Relaxed structures from a DFT study of P on Se's site in free-standing monolayer SnSe (puckered)

They can include metastable forms and reference structures, such as a clean host or a free molecule. Learned potentials proposed many of the starting structures, and made any amorphous part.

A slab (PSe49Sn50, charge +2, net moment 1 μB), relaxed in r2SCAN+rVV10:
100
Lattice="20.8404 0 0 0 22.4615 0 0 0 19" pbc="T T F"
Sn 4.176 0.046 8.005
Sn 16.668 0.048 8.016
Sn 0.002 4.525 8.045
Sn 0.004 17.997 8.002
Se 2.1 20.604 8.033
Se 18.737 20.6 8.027
Sn 8.338 0.054 8.066
Sn 12.504 0.055 8.066
Sn 20.836 0.081 8.073
Sn 4.133 4.529 8.101
Sn 16.708 4.534 8.103
Sn 8.326 4.551 8.118
Sn 12.515 4.551 8.119
Sn 0.001 9.043 8.115
Sn 4.17 9.046 8.123
Sn 16.67 9.046 8.123
Sn 0.001 13.526 8.089
Sn 4.183 13.522 8.096
Sn 16.66 13.524 8.098
Sn 4.149 18.046 8.086
Sn 8.333 18.026 8.083
Sn 12.508 18.028 8.085
Sn 16.691 18.044 8.087
Se 2.066 2.625 8.165
Se 6.234 2.65 8.234
Se 18.771 2.631 8.17
Se 14.61 2.652 8.237
Sn 8.337 9.025 8.151
Sn 12.503 9.027 8.152
Sn 8.337 13.553 8.155
Sn 12.5 13.552 8.154
Se 2.091 16.116 8.24
Se 6.251 16.136 8.244
Se 14.589 16.137 8.248
Se 18.751 16.119 8.24
Se 6.257 20.615 8.222
Se 14.586 20.619 8.224
Se 10.42 2.669 8.259
Se 6.251 7.138 8.289
Se 10.422 7.113 8.313
Se 14.586 7.143 8.293
Se 2.092 7.16 8.28
Se 18.749 7.161 8.278
Se 2.093 11.635 8.28
Se 6.28 11.635 8.311
Se 14.562 11.637 8.307
Se 18.747 11.636 8.279
Se 10.418 11.651 8.315
Se 10.421 16.131 8.266
Se 10.422 20.628 8.27
P 20.835 0.229 10.687
Se 4.118 0.346 10.716
Se 16.728 0.347 10.724
Se 8.319 0.416 10.747
Se 12.522 0.419 10.748
Se 0.002 4.875 10.738
Se 0.005 18.426 10.675
Sn 1.988 20.421 10.712
Sn 18.854 20.407 10.706
Sn 1.94 2.091 10.847
Se 4.138 4.863 10.783
Se 8.31 4.866 10.807
Se 12.532 4.863 10.808
Se 16.696 4.87 10.783
Se -0.001 9.403 10.791
Se 4.172 9.398 10.801
Se 8.343 9.38 10.827
Se 12.497 9.385 10.826
Se 16.668 9.398 10.8
Se 4.165 13.906 10.772
Se 8.327 13.926 10.828
Se 12.514 13.922 10.828
Se 16.677 13.907 10.773
Se 20.838 13.893 10.763
Se 4.119 18.407 10.758
Se 8.324 18.379 10.768
Se 12.517 18.382 10.77
Se 16.721 18.417 10.761
Sn 18.897 2.099 10.855
Sn 6.214 2.284 10.907
Sn 10.419 2.296 10.938
Sn 14.627 2.284 10.908
Sn 2.082 15.794 10.927
Sn 6.228 15.829 10.928
Sn 14.611 15.824 10.932
Sn 18.759 15.799 10.926
Sn 6.214 20.263 10.908
Sn 10.42 20.271 10.948
Sn 14.622 20.271 10.91
Sn 10.421 6.748 10.991
Sn 2.065 6.753 10.962
Sn 6.208 6.753 10.97
Sn 14.631 6.756 10.976
Sn 18.776 6.754 10.959
Sn 2.084 11.29 10.967
Sn 6.258 11.277 10.997
Sn 10.419 11.281 10.998
Sn 14.583 11.281 10.993
Sn 18.755 11.29 10.967
Sn 10.42 15.809 10.956

A slab (PSe49Sn50, charge +2, net moment 1 μB), relaxed in r2SCAN+rVV10:
100
Lattice="20.8404 0 0 0 22.4615 0 0 0 19" pbc="T T F"
Sn 4.175 0.036 7.992
Sn 8.341 0.044 8.045
Sn 12.509 0.045 8.047
Sn 16.672 0.036 7.988
Sn 0.004 4.527 8.015
Sn 0.004 17.984 7.997
Se 2.105 20.594 8.029
Se 18.746 20.596 8.014
Sn 0.005 0.078 8.065
Se 2.072 2.626 8.122
Se 18.778 2.628 8.127
Sn 4.142 4.528 8.074
Sn 8.333 4.549 8.099
Sn 12.521 4.548 8.1
Sn 16.71 4.531 8.077
Sn 0.005 9.044 8.108
Sn 4.176 9.047 8.118
Sn 16.675 9.047 8.124
Sn 0.005 13.525 8.101
Sn 4.187 13.521 8.109
Sn 16.663 13.52 8.112
Sn 4.156 18.034 8.082
Sn 8.338 18.019 8.09
Sn 12.513 18.019 8.089
Sn 16.697 18.036 8.085
Se 6.24 2.649 8.212
Se 14.612 2.648 8.213
Se 10.426 2.666 8.239
Sn 8.343 9.027 8.153
Sn 12.509 9.028 8.153
Sn 8.346 13.549 8.167
Sn 12.508 13.55 8.174
Se 2.095 16.106 8.242
Se 18.753 16.104 8.247
Se 6.259 20.607 8.208
Se 14.591 20.607 8.211
Se 6.258 7.141 8.281
Se 10.426 7.114 8.306
Se 14.593 7.141 8.285
Se 2.097 7.162 8.266
Se 18.753 7.16 8.269
Se 2.099 11.634 8.287
Se 6.286 11.634 8.319
Se 10.428 11.648 8.331
Se 14.565 11.632 8.324
Se 18.751 11.634 8.289
Se 6.26 16.127 8.255
Se 10.427 16.124 8.279
Se 14.594 16.129 8.26
Se 10.426 20.62 8.26
P 0.003 0.241 10.678
Se 16.735 0.346 10.696
Se 4.116 0.351 10.7
Se 8.322 0.414 10.725
Se 12.529 0.414 10.727
Se 0.006 4.86 10.714
Se 0.002 18.422 10.667
Sn 1.994 20.406 10.711
Sn 18.857 20.412 10.695
Sn 1.945 2.102 10.806
Sn 18.904 2.099 10.809
Se 4.144 4.853 10.758
Se 8.314 4.855 10.789
Se 12.537 4.855 10.791
Se 16.707 4.854 10.762
Se 0.006 9.394 10.788
Se 4.177 9.388 10.799
Se 8.347 9.372 10.83
Se 12.502 9.371 10.832
Se 16.674 9.387 10.805
Se 0.006 13.889 10.775
Se 4.169 13.903 10.784
Se 8.333 13.921 10.839
Se 12.52 13.922 10.846
Se 16.68 13.903 10.787
Se 4.126 18.409 10.751
Se 8.327 18.384 10.772
Se 12.523 18.385 10.771
Se 16.732 18.416 10.755
Sn 6.219 2.282 10.884
Sn 10.425 2.291 10.917
Sn 14.635 2.28 10.884
Sn 2.07 6.742 10.944
Sn 18.782 6.74 10.946
Sn 2.087 15.795 10.932
Sn 6.234 15.822 10.942
Sn 14.618 15.824 10.946
Sn 18.764 15.791 10.937
Sn 6.219 20.269 10.897
Sn 10.425 20.276 10.941
Sn 14.63 20.27 10.9
Sn 6.212 6.743 10.96
Sn 10.426 6.737 10.982
Sn 14.638 6.743 10.963
Sn 2.09 11.28 10.973
Sn 6.261 11.269 11.003
Sn 10.425 11.268 11.012
Sn 14.589 11.266 11.008
Sn 18.763 11.28 10.975
Sn 10.425 15.806 10.971

A slab (PSe49Sn50, charge +2, net moment 1 μB), relaxed in r2SCAN+rVV10:
100
Lattice="20.8404 0 0 0 22.4615 0 0 0 19" pbc="T T F"
Sn 8.346 0.036 7.896
Sn 12.514 0.046 7.897
Sn 4.218 0.11 7.939
Sn 16.648 0.206 7.942
Sn 8.396 4.549 7.941
Sn 12.515 4.525 7.942
Sn 4.095 9.035 7.934
Sn 8.359 8.994 7.938
Sn 12.536 9.018 7.922
Sn 16.689 8.988 7.944
Sn 4.163 13.499 7.927
Sn 8.316 13.516 7.883
Sn 12.496 13.463 7.879
Sn 16.676 13.493 7.906
Sn 20.834 13.495 7.941
Sn 0.008 17.962 7.918
Sn 4.165 17.994 7.936
Sn 8.343 18.033 7.885
Sn 12.516 18.05 7.859
Sn 16.704 17.999 7.879
Se 1.591 2.145 8.025
Sn 16.673 4.521 8.006
Sn 20.729 4.474 7.988
Sn 4.308 4.721 8.035
Sn 20.82 9.028 7.965
Se 18.978 20.922 8.006
Se 6.122 6.998 8.101
Se 10.373 11.583 8.087
Se 14.583 11.605 8.14
Se 6.231 16.15 8.111
Se 10.439 16.165 8.091
Se 14.624 16.168 8.072
Se 6.237 20.631 8.149
Se 10.415 20.632 8.137
Se 14.644 20.676 8.112
Se 14.597 2.638 8.207
Se 6.237 2.74 8.179
Se 10.435 2.653 8.171
Se 10.42 7.141 8.155
Se 14.594 7.135 8.178
Se 18.774 7.098 8.205
Se 2.06 7.175 8.23
Se 2.083 11.614 8.178
Se 6.258 11.643 8.163
Se 18.748 11.628 8.181
Se 2.079 16.112 8.181
Se 18.763 16.099 8.172
Se 2.035 20.727 8.191
Se 18.73 2.611 8.311
Sn 0.142 0.032 8.709
Se 8.354 13.925 10.547
Se 12.503 13.883 10.538
Se 12.536 18.399 10.536
Se 16.757 18.459 10.528
Se 4.151 0.423 10.627
Se 8.316 0.418 10.574
Se 12.507 0.391 10.587
Se 8.333 4.912 10.624
Se 12.506 4.894 10.616
Se 8.291 9.326 10.59
Se 4.186 9.398 10.607
Se 12.477 9.404 10.594
Se 16.669 9.373 10.614
Se 20.825 9.404 10.638
Se 4.179 13.883 10.599
Se 16.641 13.884 10.576
Se 20.837 13.867 10.615
Se 4.158 18.375 10.604
Se 8.334 18.367 10.567
Se 20.825 18.418 10.594
Se 16.689 0.384 10.65
Se 0.018 4.861 10.66
Se 4.115 4.865 10.697
Se 16.646 4.915 10.672
Sn 18.819 20.369 10.737
Sn 1.97 2.181 10.792
Sn 10.422 2.268 10.842
Sn 6.233 6.758 10.82
Sn 10.435 6.778 10.848
Sn 10.392 11.249 10.776
Sn 6.238 11.273 10.845
Sn 14.595 11.265 10.83
Sn 6.263 15.78 10.799
Sn 10.429 15.801 10.77
Sn 14.584 15.773 10.757
Sn 10.435 20.245 10.812
Sn 6.261 20.257 10.82
Sn 14.619 20.289 10.783
Sn 6.255 2.309 10.856
Sn 14.578 2.266 10.884
Sn 2.05 6.78 10.908
Sn 14.584 6.79 10.864
Sn 18.753 6.753 10.889
Sn 2.08 11.268 10.864
Sn 18.746 11.267 10.867
Sn 2.089 15.734 10.862
Sn 18.747 15.735 10.855
Sn 2.091 20.238 10.909
Sn 18.794 2.221 11.026
P 20.81 0.378 11.141

A slab (PSe49Sn50, charge +2, net moment 3 μB), relaxed in r2SCAN+rVV10:
100
Lattice="20.8404 0 0 0 22.4615 0 0 0 19" pbc="T T F"
Sn 4.201 0.082 8.015
Sn 16.64 0.085 8.016
Sn 0.001 17.998 8.002
Sn 0.003 0.026 8.068
Sn 8.345 0.056 8.073
Sn 12.499 0.056 8.075
Sn 0.003 4.509 8.065
Sn 4.143 4.52 8.09
Sn 16.697 4.52 8.09
Sn 8.334 4.55 8.106
Sn 12.506 4.55 8.108
Sn 0 9.017 8.102
Sn 4.159 9.02 8.102
Sn 8.332 9.016 8.105
Sn 12.512 9.016 8.107
Sn 16.682 9.02 8.102
Sn 0 13.512 8.071
Sn 4.173 13.505 8.066
Sn 8.338 13.523 8.088
Sn 12.507 13.524 8.09
Sn 16.669 13.507 8.07
Sn 4.169 18.02 8.052
Sn 8.339 18.02 8.059
Sn 12.506 18.021 8.061
Sn 16.675 18.024 8.057
Se 2.075 20.667 8.15
Se 2.08 16.135 8.247
Se 18.763 16.134 8.247
Se 6.254 20.635 8.242
Se 14.589 20.636 8.246
Se 18.768 20.671 8.154
Se 2.059 2.615 8.329
Se 18.783 2.616 8.325
Se 6.242 2.653 8.284
Se 10.421 2.668 8.285
Se 14.599 2.652 8.287
Se 2.08 7.134 8.322
Se 6.247 7.136 8.303
Se 10.422 7.125 8.312
Se 14.595 7.134 8.306
Se 18.761 7.134 8.324
Se 2.086 11.627 8.278
Se 6.258 11.628 8.293
Se 10.422 11.644 8.298
Se 14.585 11.629 8.296
Se 18.755 11.627 8.281
Se 6.243 16.142 8.257
Se 10.422 16.132 8.253
Se 14.6 16.144 8.26
Se 10.422 20.628 8.27
P 20.837 0.33 10.606
Se 4.151 0.364 10.706
Se 16.691 0.366 10.707
Se -0.001 4.845 10.741
Se 0.002 13.894 10.746
Se 4.162 13.902 10.743
Se 16.682 13.903 10.746
Se 4.114 18.433 10.72
Se 8.327 18.378 10.737
Se 12.516 18.377 10.739
Se 16.735 18.437 10.724
Se 0.002 18.451 10.675
Se 8.329 0.41 10.752
Se 12.511 0.411 10.754
Se 4.159 4.873 10.762
Se 8.323 4.879 10.789
Se 12.518 4.878 10.791
Se 16.683 4.87 10.763
Se 0.001 9.395 10.777
Se 4.166 9.389 10.779
Se 8.34 9.39 10.782
Se 12.503 9.39 10.784
Se 16.675 9.39 10.78
Se 8.327 13.914 10.763
Se 12.516 13.916 10.765
Sn 2.003 20.386 10.84
Sn 18.855 20.399 10.842
Sn 2.09 15.782 10.934
Sn 6.243 15.8 10.94
Sn 10.422 15.797 10.939
Sn 14.603 15.802 10.943
Sn 18.754 15.785 10.935
Sn 6.226 20.265 10.928
Sn 14.621 20.262 10.933
Sn 1.973 2.106 10.987
Sn 18.868 2.112 10.98
Sn 6.234 2.282 10.96
Sn 10.42 2.29 10.965
Sn 14.605 2.283 10.964
Sn 2.075 6.737 10.997
Sn 18.766 6.737 10.998
Sn 6.224 6.762 10.983
Sn 10.42 6.762 10.992
Sn 14.617 6.76 10.986
Sn 2.081 11.28 10.961
Sn 6.252 11.271 10.974
Sn 10.422 11.278 10.976
Sn 14.591 11.272 10.976
Sn 18.76 11.279 10.963
Sn 10.422 20.256 10.95

A slab (PSe49Sn50, charge +1), relaxed in r2SCAN+rVV10:
100
Lattice="20.8404 0 0 0 22.4615 0 0 0 19" pbc="T T F"
Sn 20.83 22.247 7.623
Sn 16.671 0.017 7.928
Sn 12.507 0.032 8.025
Sn 16.601 4.624 8.015
Sn 0.008 17.89 7.962
Sn 16.655 17.944 8.037
Sn 4.176 17.966 8.046
Sn 8.349 0.05 8.067
Sn 4.169 0.09 8.078
Sn 12.53 4.512 8.071
Sn 8.416 4.567 8.144
Sn 20.757 4.625 8.114
Sn 16.655 9.041 8.104
Sn 12.51 9.066 8.134
Sn 20.818 9.061 8.146
Sn 0.003 13.477 8.095
Sn 4.176 13.486 8.119
Sn 8.29 13.51 8.134
Sn 12.453 13.466 8.123
Sn 16.655 13.499 8.089
Sn 8.333 17.99 8.069
Sn 12.495 17.996 8.055
Se 18.747 20.524 8.142
Se 2.133 20.579 8.116
Se 18.697 2.822 8.178
Sn 4.114 9.041 8.175
Sn 8.371 9.019 8.188
Se 14.609 20.627 8.246
Se 14.6 2.648 8.274
Sn 4.316 4.735 8.297
Se 2.113 16.079 8.318
Se 14.557 16.099 8.35
Se 18.74 16.07 8.287
Se 10.404 20.635 8.307
Se 6.225 20.68 8.329
Se 10.448 2.655 8.358
Se 6.269 2.77 8.396
Se 6.108 6.979 8.4
Se 10.419 7.176 8.403
Se 14.561 7.208 8.393
Se 18.752 7.159 8.387
Se 2.095 11.608 8.402
Se 6.259 11.631 8.436
Se 10.325 11.567 8.379
Se 14.55 11.633 8.373
Se 18.742 11.643 8.388
Se 6.249 16.12 8.375
Se 10.418 16.141 8.357
Se 2.064 7.207 8.455
Se 1.582 2.34 8.74
P 0.282 0.87 10.028
Se 16.789 0.401 10.576
Se 0.008 18.34 10.613
Se 8.354 0.425 10.739
Se 12.553 0.382 10.697
Se 12.53 4.876 10.745
Se 16.637 4.904 10.704
Se 8.331 18.391 10.729
Se 12.543 18.435 10.713
Se 16.73 18.413 10.71
Se 4.1 18.451 10.712
Se 4.233 0.403 10.774
Sn 18.928 2.316 10.81
Se 8.367 4.902 10.827
Se 20.778 4.931 10.791
Se 8.261 9.295 10.842
Se 4.163 9.391 10.847
Se 12.477 9.42 10.812
Se 16.654 9.411 10.772
Se 20.809 9.413 10.818
Se 12.444 13.847 10.787
Se 0.001 13.885 10.756
Se 4.169 13.882 10.785
Se 8.331 13.928 10.803
Se 16.647 13.898 10.757
Sn 18.795 20.239 10.809
Sn 2.022 20.302 10.792
Sn 14.696 2.236 10.936
Se 4.083 4.851 10.948
Sn 14.626 20.314 10.929
Sn 10.49 2.255 11.022
Sn 14.543 15.722 11.015
Sn 2.083 15.756 11.002
Sn 6.241 15.768 11.047
Sn 10.398 15.788 11.032
Sn 18.758 15.759 10.973
Sn 6.253 20.253 11.001
Sn 10.44 20.264 10.981
Sn 6.336 2.309 11.053
Sn 6.264 6.739 11.104
Sn 2.022 6.792 11.118
Sn 10.48 6.755 11.074
Sn 14.596 6.756 11.056
Sn 18.698 6.781 11.065
Sn 6.227 11.249 11.104
Sn 10.38 11.225 11.059
Sn 2.065 11.272 11.08
Sn 14.581 11.278 11.051
Sn 18.73 11.28 11.064
Sn 2.227 2.146 11.377

A slab (PSe49Sn50, charge +1), relaxed in r2SCAN+rVV10:
100
Lattice="20.8404 0 0 0 22.4615 0 0 0 19" pbc="T T F"
Sn 20.473 0.291 7.632
Sn 16.496 0.088 8.039
Sn 12.441 0.01 8.138
Sn 0.098 4.52 8.071
Sn 4.191 4.531 8.148
Sn 16.501 4.653 8.142
Sn 0.027 9.02 8.139
Sn 4.173 9.021 8.149
Sn 16.729 9.005 8.131
Sn 16.698 13.513 8.142
Sn 16.685 18.034 8.132
Se 18.629 20.732 8.134
Sn 8.328 0.014 8.222
Sn 4.262 0.104 8.221
Sn 8.309 4.519 8.155
Sn 12.374 4.597 8.152
Sn 12.458 9.045 8.204
Sn 8.275 9.071 8.185
Sn 8.392 13.449 8.199
Sn 0.004 13.501 8.161
Sn 4.153 13.515 8.193
Sn 12.573 13.529 8.175
Sn 0.036 18.003 8.178
Sn 8.371 18.002 8.193
Sn 12.516 17.984 8.165
Se 18.901 2.523 8.26
Se 2.146 2.649 8.313
Sn 4.216 17.949 8.322
Se 14.479 2.771 8.37
Se 14.719 6.997 8.393
Se 2.109 7.141 8.4
Se 10.384 7.226 8.432
Se 18.781 7.154 8.383
Se 10.547 11.533 8.416
Se 2.088 11.641 8.447
Se 18.77 11.624 8.408
Se 6.261 11.663 8.446
Se 14.616 11.659 8.424
Se 6.281 16.088 8.436
Se 14.617 16.13 8.413
Se 18.803 16.17 8.418
Se 14.536 20.623 8.398
Se 6.265 2.636 8.47
Se 10.38 2.668 8.46
Se 6.252 7.174 8.466
Se 2.1 16.122 8.478
Se 10.417 16.132 8.455
Se 6.243 20.616 8.52
Se 10.404 20.591 8.455
Se 2.031 20.816 8.731
P 0.604 22.174 9.997
Se 16.581 0.53 10.711
Se 0.038 4.9 10.74
Se 12.47 0.417 10.798
Se 16.871 4.669 10.825
Se 4.158 4.862 10.82
Se 8.312 4.924 10.819
Se 12.445 4.999 10.831
Se 0.003 9.367 10.814
Se 4.163 9.399 10.821
Se 16.695 9.393 10.798
Se 12.56 13.918 10.843
Se 16.701 13.893 10.808
Se 20.826 13.876 10.831
Se 12.544 18.361 10.836
Se 16.793 18.507 10.766
Sn 18.984 20.538 10.809
Se 4.214 0.442 10.885
Se 8.33 0.405 10.889
Sn 1.898 1.896 10.905
Sn 18.586 2.435 10.915
Se 12.639 9.267 10.878
Se 8.339 9.446 10.864
Se 8.429 13.791 10.859
Se 4.172 13.883 10.874
Se 8.36 18.367 10.869
Se 20.818 18.42 10.852
Sn 14.479 2.338 11.041
Sn 18.84 6.728 11.048
Se 4.259 18.243 10.985
Sn 10.39 2.265 11.131
Sn 2.101 6.748 11.073
Sn 6.192 6.744 11.131
Sn 10.33 6.827 11.109
Sn 14.468 6.868 11.057
Sn 2.07 11.239 11.113
Sn 6.218 11.281 11.122
Sn 10.42 11.263 11.088
Sn 14.664 11.259 11.093
Sn 18.777 11.255 11.082
Sn 2.07 15.709 11.144
Sn 6.286 15.709 11.118
Sn 10.476 15.74 11.125
Sn 14.643 15.801 11.084
Sn 18.751 15.772 11.095
Sn 10.462 20.226 11.128
Sn 14.652 20.231 11.076
Sn 6.263 2.333 11.158
Sn 6.298 20.202 11.186
Sn 2.109 20.092 11.368

A slab (PSe49Sn50, charge +1), relaxed in r2SCAN+rVV10:
100
Lattice="20.8404 0 0 0 22.4615 0 0 0 19" pbc="T T F"
Sn -0.002 0.05 7.869
Sn 4.183 0.049 7.976
Sn 16.653 0.049 7.97
Sn 20.837 17.956 7.971
Se 2.099 20.604 7.981
Se 18.735 20.602 7.961
Sn 8.336 0.053 8.074
Sn 12.5 0.054 8.073
Sn 20.836 4.55 8.13
Sn -0.002 13.497 8.149
Sn 4.15 18.015 8.069
Sn 8.332 18.005 8.095
Sn 12.504 18.007 8.096
Sn 16.687 18.013 8.068
Sn 4.122 4.543 8.167
Sn 16.715 4.545 8.174
Sn 8.321 4.554 8.183
Sn 12.517 4.555 8.186
Sn -0.001 9.04 8.219
Sn 4.175 9.046 8.225
Sn 16.661 9.046 8.226
Sn 4.183 13.501 8.172
Sn 8.337 13.55 8.236
Sn 12.499 13.548 8.239
Sn 16.654 13.498 8.17
Se 2.06 2.671 8.32
Se 6.225 2.663 8.3
Se 10.418 2.682 8.325
Se 14.613 2.664 8.301
Se 18.774 2.673 8.333
Sn 8.341 9.029 8.266
Sn 12.496 9.028 8.263
Se 2.086 16.101 8.286
Se 6.247 16.131 8.323
Se 14.591 16.132 8.322
Se 18.749 16.099 8.287
Se 6.253 20.63 8.25
Se 10.419 20.639 8.306
Se 14.582 20.631 8.25
Se 10.418 7.114 8.442
Se 2.096 7.169 8.399
Se 6.264 7.154 8.422
Se 14.571 7.154 8.422
Se 18.741 7.167 8.398
Se 2.095 11.624 8.4
Se 6.284 11.634 8.435
Se 14.553 11.632 8.435
Se 18.741 11.623 8.399
Se 10.419 16.126 8.352
Se 10.418 11.666 8.45
P 20.834 0.218 10.48
Se 20.834 18.449 10.637
Sn 1.965 20.437 10.639
Sn 18.867 20.436 10.615
Se 4.1 0.318 10.684
Se 16.736 0.312 10.68
Se 4.084 18.444 10.735
Se 16.756 18.451 10.735
Se 8.313 0.415 10.753
Se 12.523 0.416 10.752
Se -0.001 4.898 10.806
Se 4.149 4.871 10.84
Se 16.684 4.877 10.846
Se 4.158 13.924 10.832
Se 16.678 13.921 10.831
Se 20.838 13.902 10.808
Se 8.318 18.396 10.767
Se 12.52 18.396 10.768
Se 8.305 4.841 10.87
Se 12.532 4.841 10.873
Se -0.001 9.407 10.884
Se 4.177 9.405 10.892
Se 8.349 9.397 10.931
Se 12.486 9.396 10.928
Se 16.66 9.404 10.894
Se 8.317 13.954 10.898
Se 12.521 13.954 10.901
Sn 6.2 20.27 10.928
Sn 14.633 20.273 10.928
Sn 18.91 2.045 10.978
Sn 1.927 2.053 10.964
Sn 6.2 2.256 10.954
Sn 10.417 2.283 10.991
Sn 14.638 2.254 10.953
Sn 2.076 15.801 10.972
Sn 6.221 15.84 11.004
Sn 10.418 15.827 11.041
Sn 14.617 15.838 11.002
Sn 18.76 15.798 10.973
Sn 10.418 20.27 10.974
Sn 2.067 6.749 11.078
Sn 6.209 6.736 11.097
Sn 10.419 6.707 11.109
Sn 14.625 6.741 11.098
Sn 18.769 6.75 11.077
Sn 2.085 11.282 11.088
Sn 6.259 11.275 11.119
Sn 10.418 11.286 11.131
Sn 14.576 11.273 11.119
Sn 18.753 11.283 11.087

A slab (PSe49Sn50, charge +1, net moment 2 μB), relaxed in r2SCAN+rVV10:
100
Lattice="20.8404 0 0 0 22.4615 0 0 0 19" pbc="T T F"
Sn 4.17 0.034 8.043
Sn 16.666 0.034 8.043
Sn 20.838 18.019 8.024
Sn -0.002 0.062 8.083
Sn 8.334 0.056 8.088
Sn 12.501 0.056 8.087
Sn 4.129 4.518 8.104
Sn 8.321 4.543 8.109
Sn 12.514 4.543 8.109
Sn 16.707 4.517 8.105
Sn 20.838 4.505 8.068
Sn 4.164 9.03 8.084
Sn 8.334 9.024 8.1
Sn 12.502 9.023 8.1
Sn 16.671 9.029 8.084
Sn 20.838 9.024 8.078
Sn 4.171 13.524 8.06
Sn 8.332 13.54 8.093
Sn 12.504 13.539 8.092
Sn 16.664 13.523 8.057
Sn 20.838 13.529 8.055
Sn 4.154 18.047 8.084
Sn 8.332 18.015 8.068
Sn 12.502 18.015 8.066
Sn 16.681 18.046 8.08
Se 2.108 20.592 8.117
Se 18.728 20.593 8.12
Se 2.07 2.627 8.236
Se 18.766 2.626 8.239
Se 2.085 16.135 8.237
Se 6.257 16.133 8.238
Se 14.578 16.132 8.235
Se 18.751 16.135 8.236
Se 6.262 20.618 8.247
Se 14.573 20.618 8.248
Se 14.601 2.65 8.273
Se 6.235 2.65 8.273
Se 10.417 2.667 8.284
Se 2.084 7.149 8.279
Se 6.25 7.145 8.288
Se 10.418 7.126 8.304
Se 14.586 7.144 8.287
Se 18.751 7.148 8.279
Se 2.085 11.643 8.258
Se 6.258 11.639 8.276
Se 10.418 11.647 8.274
Se 14.577 11.639 8.275
Se 18.75 11.643 8.257
Se 10.417 16.125 8.25
Se 10.417 20.636 8.279
P -0.001 0.229 10.676
Se 4.14 0.348 10.732
Se 16.696 0.347 10.733
Se 4.16 13.907 10.733
Se 16.674 13.908 10.73
Se 20.837 13.898 10.726
Se 4.144 18.389 10.749
Se 8.333 18.371 10.745
Se 12.501 18.371 10.743
Se 16.689 18.386 10.745
Se 20.836 18.417 10.692
Se 8.323 0.419 10.76
Se 12.513 0.419 10.76
Se 4.151 4.884 10.776
Se 8.315 4.884 10.787
Se 12.52 4.883 10.787
Se 16.684 4.885 10.777
Se 20.838 4.877 10.751
Se 4.165 9.403 10.759
Se 8.338 9.399 10.772
Se 12.497 9.4 10.772
Se 16.67 9.403 10.758
Se 20.837 9.408 10.751
Se 8.325 13.905 10.765
Se 12.51 13.905 10.764
Sn 1.979 20.4 10.803
Sn 18.848 20.395 10.806
Sn 1.93 2.076 10.918
Sn 18.906 2.075 10.921
Sn 6.209 2.274 10.944
Sn 14.627 2.274 10.944
Sn 2.079 11.291 10.934
Sn 10.417 11.295 10.948
Sn 18.756 11.291 10.934
Sn 2.081 15.796 10.916
Sn 6.227 15.816 10.916
Sn 10.417 15.783 10.932
Sn 14.607 15.815 10.913
Sn 18.753 15.796 10.915
Sn 6.217 20.244 10.931
Sn 14.616 20.244 10.93
Sn 10.418 2.294 10.96
Sn 2.065 6.753 10.956
Sn 6.213 6.767 10.964
Sn 10.417 6.762 10.976
Sn 14.621 6.767 10.963
Sn 18.77 6.753 10.955
Sn 6.252 11.284 10.951
Sn 14.584 11.284 10.95
Sn 10.417 20.255 10.952

A slab (PSe49Sn50, charge +1), relaxed in r2SCAN+rVV10:
100
Lattice="20.8404 0 0 0 22.4615 0 0 0 19" pbc="T T F"
Sn -0.002 0.045 7.824
Se 2.097 20.612 7.942
Sn 4.192 0.061 7.972
Sn 16.649 0.057 7.97
Sn 0 17.943 7.963
Se 18.741 20.607 7.95
Sn 8.34 0.053 8.092
Sn 12.5 0.053 8.092
Sn 0 4.56 8.15
Sn 4.152 18.005 8.071
Sn 8.331 18.004 8.112
Sn 12.506 18.001 8.112
Sn 16.686 18.003 8.071
Sn 16.717 4.549 8.2
Sn 4.124 4.551 8.196
Sn 8.322 4.552 8.221
Sn 12.518 4.554 8.22
Sn -0.001 9.039 8.239
Sn 0 13.483 8.157
Sn 4.191 13.491 8.192
Sn 16.648 13.493 8.193
Se 6.222 2.662 8.331
Se 14.618 2.663 8.329
Sn 4.183 9.047 8.251
Sn 8.346 9.026 8.307
Sn 12.495 9.024 8.307
Sn 16.656 9.048 8.251
Sn 8.341 13.551 8.271
Sn 12.496 13.553 8.271
Se 2.088 16.092 8.294
Se 18.753 16.093 8.294
Se 6.251 20.637 8.269
Se 10.419 20.638 8.331
Se 14.588 20.635 8.266
Se 2.062 2.685 8.366
Se 10.42 2.683 8.359
Se 18.78 2.681 8.37
Se 2.102 7.171 8.428
Se 18.736 7.172 8.428
Se 2.101 11.616 8.422
Se 18.738 11.617 8.422
Se 6.239 16.134 8.353
Se 10.418 16.129 8.387
Se 14.597 16.131 8.354
Se 10.42 7.103 8.489
Se 6.274 7.154 8.463
Se 14.566 7.152 8.463
Se 6.293 11.629 8.474
Se 14.546 11.633 8.474
Se 10.419 11.675 8.498
P 0.005 0.226 10.429
Se 0.003 18.459 10.627
Sn 1.959 20.446 10.59
Sn 18.874 20.441 10.6
Se 4.089 0.306 10.68
Se 16.749 0.306 10.676
Se 4.058 18.467 10.737
Se 16.778 18.461 10.737
Se 8.312 0.413 10.771
Se 12.529 0.412 10.77
Se -0.001 4.903 10.822
Se 0 13.897 10.815
Se 8.309 18.402 10.782
Se 12.528 18.401 10.781
Se 8.302 4.827 10.909
Se 12.536 4.828 10.909
Se 4.153 4.876 10.867
Se 16.688 4.874 10.871
Se -0.001 9.406 10.904
Se 4.18 9.405 10.92
Se 16.659 9.406 10.919
Se 4.157 13.919 10.853
Se 16.683 13.922 10.854
Se 8.312 13.969 10.935
Se 12.523 13.969 10.935
Sn 6.193 20.278 10.947
Sn 14.645 20.276 10.945
Sn 1.923 2.042 11.004
Sn 18.919 2.035 11.007
Sn 6.197 2.245 10.982
Sn 14.644 2.245 10.981
Sn 10.421 2.273 11.022
Se 8.355 9.396 10.974
Se 12.485 9.396 10.974
Sn 2.077 15.796 10.982
Sn 6.218 15.84 11.033
Sn 14.619 15.842 11.035
Sn 18.764 15.797 10.982
Sn 10.419 20.265 10.999
Sn 6.209 6.733 11.137
Sn 14.63 6.731 11.137
Sn 2.068 6.751 11.106
Sn 18.771 6.752 11.106
Sn 2.085 11.283 11.11
Sn 18.754 11.284 11.11
Sn 10.419 15.843 11.077
Sn 10.42 6.689 11.153
Sn 6.261 11.273 11.155
Sn 10.42 11.283 11.176
Sn 14.577 11.275 11.155
